Relaxed structures: R-3m NaLuS2(10-14) on I-42d CuInS2(110)

3 cells of NaLuS2(10-14) on 2 of CuInS2(110), with [20-2-1] along [1-10]; the film is strained by −1.8% and −4.2% in the plane and +1.4% along its normal. The learned potential PET-MAD placed the film on the substrate, for up to three pairs of terminations. DFT then relaxed up to 6 Å on each side of the interface, with the rest of the substrate held and the rest of the film rigid, and the same atoms of each slab alone.

The interface (24 Cu, 24 In, 21 Lu, 21 Na and 90 S atoms), relaxed in r2SCAN+rVV10:
180
Lattice="4.4591 6.3681 0 -9.0945 6.3681 0 0 0 56" pbc="T T F"
S 1.046 3.769 7.406
S -1.272 10.137 7.406
S -1.075 0.843 7.53
S -3.393 7.211 7.53
In -5.427 5.997 8.139
In 1.35 5.997 8.139
Cu -0.854 2.984 8.207
Cu -3.172 9.352 8.207
Cu -4.719 3.312 9.388
Cu 2.058 3.312 9.388
S -2.435 3.916 9.476
S -4.753 10.284 9.476
In -9.027 6.399 9.556
In -2.251 6.399 9.556
S -6.765 7.344 9.696
S 0.012 7.344 9.696
S -5.639 4.064 11.381
S 1.138 4.064 11.381
In -1.183 3.179 11.49
Cu -5.688 6.367 11.49
Cu 1.089 6.367 11.49
In -3.501 9.547 11.49
S -3.504 7.072 11.615
S 3.273 7.072 11.615
S -6.908 7.072 13.327
S -0.131 7.072 13.327
Cu 0 0 13.44
In -4.547 3.184 13.44
In 2.229 3.184 13.44
Cu -2.318 6.368 13.44
S -2.231 4.072 13.553
S -4.549 10.441 13.553
S -1.072 0.888 15.271
S -3.39 7.256 15.271
Cu -1.159 3.184 15.383
In -5.706 6.368 15.383
In 1.071 6.368 15.383
Cu -3.477 9.552 15.383
S 1.028 3.888 15.496
S -1.29 10.256 15.496
S -2.36 3.888 17.214
S -4.678 10.256 17.214
In 0 0 17.327
Cu -4.547 3.184 17.327
Cu 2.23 3.184 17.327
In -2.318 6.368 17.327
S -6.778 7.256 17.44
S -0.001 7.257 17.44
S -5.619 4.072 19.158
S 1.157 4.073 19.158
In -1.159 3.184 19.27
Cu -5.706 6.368 19.27
Cu 1.071 6.368 19.27
In -3.477 9.552 19.27
S -3.519 7.072 19.383
S 3.257 7.072 19.383
S -6.908 7.072 21.101
S -0.131 7.072 21.101
Cu 0 0 21.214
In -4.547 3.184 21.214
In 2.23 3.184 21.214
Cu -2.318 6.368 21.214
S -2.231 4.072 21.327
S -4.549 10.441 21.327
S -1.072 0.888 23.045
S -3.39 7.256 23.045
Cu -1.159 3.184 23.157
In -5.706 6.368 23.157
In 1.071 6.368 23.157
Cu -3.477 9.552 23.157
S 1.028 3.888 23.27
S -1.29 10.256 23.27
S -2.45 3.961 24.915
Cu -6.793 9.466 25.025
S -4.622 10.184 25.007
In -4.569 12.662 25.039
S -0.093 7.353 25.125
Cu -4.639 3.289 25.214
In -2.397 6.432 25.196
S -6.72 7.197 25.267
S 1.175 4.138 26.732
In -1.058 3.144 26.768
Cu 0.976 6.403 26.869
S 3.163 7.081 26.95
S -5.636 4.123 27.122
In -3.488 9.537 27.137
Cu -5.704 6.433 27.256
S -3.491 7.06 27.394
Cu -8.911 6.351 28.415
S -2.138 3.95 28.838
S 0.032 6.854 28.842
In 2.133 3.355 28.855
In 0.111 9.22 28.854
S -7.009 7.269 28.977
S -4.657 10.595 29.024
Cu -2.149 6.248 29.162
S 1.01 3.98 31.074
Lu -1.593 3.63 31.463
S -2.093 6.213 31.523
Na 0.647 6.746 31.509
S -4.246 3.217 31.567
Lu -7.611 7.749 31.578
Na -2.511 8.905 31.605
S -1.139 1.042 31.665
Na -5.389 11.03 31.712
S -7.147 5.219 31.828
Lu -4.622 5.874 31.809
S -5.112 8.332 31.76
S -1.617 3.62 34.167
S -7.687 7.859 34.3
Lu -1.149 1.039 34.355
Lu -4.194 3.125 34.415
Na 1.074 4.194 34.417
Lu -7.228 5.275 34.438
S -4.615 5.706 34.389
Na -1.949 6.339 34.4
S 0.723 6.926 34.493
Na -5.002 8.457 34.483
S -2.297 9.053 34.544
S -5.355 11.189 34.541
S -1.144 1.036 37.098
S -4.175 3.159 37.098
S -7.207 5.281 37.098
Na -1.502 3.759 37.212
Na -4.533 5.881 37.212
Lu 0.727 6.943 37.212
Na -7.565 8.004 37.212
Lu -2.304 9.066 37.212
Lu -5.336 11.188 37.212
S 1.171 4.359 37.325
S -1.861 6.482 37.325
S -4.892 8.604 37.325
S 0.737 6.948 39.902
S -2.295 9.07 39.902
S -5.326 11.193 39.902
Na -1.049 1.179 40.015
Na -4.08 3.302 40.015
Lu 1.18 4.364 40.015
Na -7.112 5.425 40.015
Lu -1.851 6.486 40.015
Lu -4.883 8.609 40.015
S -1.408 3.903 40.129
S -4.439 6.025 40.129
S -7.471 8.148 40.129
S 1.19 4.369 42.705
S -1.842 6.491 42.705
S -4.873 8.614 42.705
Lu -1.398 3.907 42.818
Lu -4.43 6.03 42.818
Na 0.832 7.091 42.819
Lu -7.461 8.153 42.818
Na -2.2 9.214 42.819
Na -5.231 11.337 42.819
S -0.955 1.324 42.932
S -3.986 3.446 42.932
S -7.018 5.569 42.932
S -1.392 3.924 45.516
S -4.423 6.046 45.516
S -7.455 8.169 45.516
Lu -0.936 1.347 45.631
Lu -3.967 3.47 45.631
Lu -6.999 5.592 45.631
Na 1.27 4.497 45.656
Na -1.761 6.62 45.656
S 0.919 7.221 45.651
Na -4.793 8.742 45.656
S -2.112 9.343 45.651
S -5.144 11.466 45.651
Lu 0.865 7.145 48.236
Lu -2.167 9.267 48.236
Lu -5.198 11.39 48.236
S -0.988 1.274 48.318
S -4.019 3.397 48.318
S -7.051 5.52 48.318
Na -1.298 4.056 48.455
Na -4.329 6.178 48.455
Na -7.361 8.301 48.455
S 1.385 4.66 48.62
S -1.646 6.782 48.62
S -4.678 8.905 48.62

The strained slab of R-3m NaLuS2(10-14) alone (21 Lu, 21 Na and 42 S atoms), relaxed in r2SCAN+rVV10:
84
Lattice="4.4591 6.3681 0 -9.0945 6.3681 0 0 0 30.24" pbc="T T F"
S 0.96 4.055 6.521
S -2.071 6.178 6.522
S -5.103 8.3 6.521
Na 0.618 6.792 6.65
Na -2.414 8.914 6.65
Na -5.446 11.037 6.654
S -1.118 1.087 6.81
S -4.15 3.21 6.81
S -7.181 5.332 6.81
Lu -1.552 3.694 6.897
Lu -4.583 5.817 6.897
Lu -7.615 7.939 6.897
Lu -1.17 1.014 9.505
Lu -4.201 3.136 9.505
S -1.602 3.622 9.475
Na 1.084 4.234 9.465
Lu -7.233 5.259 9.505
S -4.634 5.745 9.475
Na -1.947 6.356 9.469
S -7.665 7.867 9.475
Na -4.979 8.479 9.466
S 0.719 6.938 9.623
S -2.312 9.061 9.623
S -5.344 11.183 9.623
S -1.152 1.033 12.204
S -4.183 3.156 12.204
S -7.215 5.279 12.204
Na -1.51 3.756 12.317
Na -4.541 5.878 12.317
Lu 0.719 6.94 12.317
Na -7.573 8.001 12.317
Lu -2.312 9.063 12.317
Lu -5.344 11.185 12.317
S 1.163 4.356 12.43
S -1.869 6.479 12.43
S -4.9 8.602 12.43
S 0.729 6.945 15.007
S -2.303 9.068 15.007
S -5.334 11.19 15.007
Na -1.057 1.177 15.121
Na -4.088 3.299 15.121
Lu 1.172 4.361 15.12
Na -7.12 5.422 15.121
Lu -1.859 6.484 15.12
Lu -4.891 8.606 15.12
S -1.416 3.9 15.234
S -4.447 6.023 15.234
S -7.479 8.145 15.234
S 1.182 4.366 17.81
S -1.85 6.488 17.81
S -4.881 8.611 17.81
Lu -1.406 3.905 17.924
Lu -4.438 6.027 17.924
Na 0.824 7.088 17.924
Lu -7.469 8.15 17.924
Na -2.208 9.211 17.924
Na -5.239 11.334 17.924
S -0.963 1.321 18.037
S -3.994 3.443 18.037
S -7.026 5.566 18.037
S -1.4 3.921 20.621
S -4.431 6.043 20.621
S -7.463 8.166 20.621
Lu -0.944 1.344 20.736
Lu -3.975 3.467 20.736
Lu -7.007 5.59 20.736
Na 1.262 4.494 20.761
Na -1.77 6.617 20.761
S 0.911 7.218 20.756
Na -4.801 8.74 20.761
S -2.121 9.341 20.756
S -5.152 11.463 20.756
Lu 0.857 7.142 23.341
Lu -2.175 9.264 23.341
Lu -5.206 11.387 23.341
S -0.996 1.271 23.423
S -4.027 3.394 23.423
S -7.059 5.517 23.423
Na -1.306 4.053 23.56
Na -4.337 6.176 23.56
Na -7.369 8.298 23.56
S 1.377 4.657 23.725
S -1.654 6.779 23.725
S -4.686 8.902 23.725
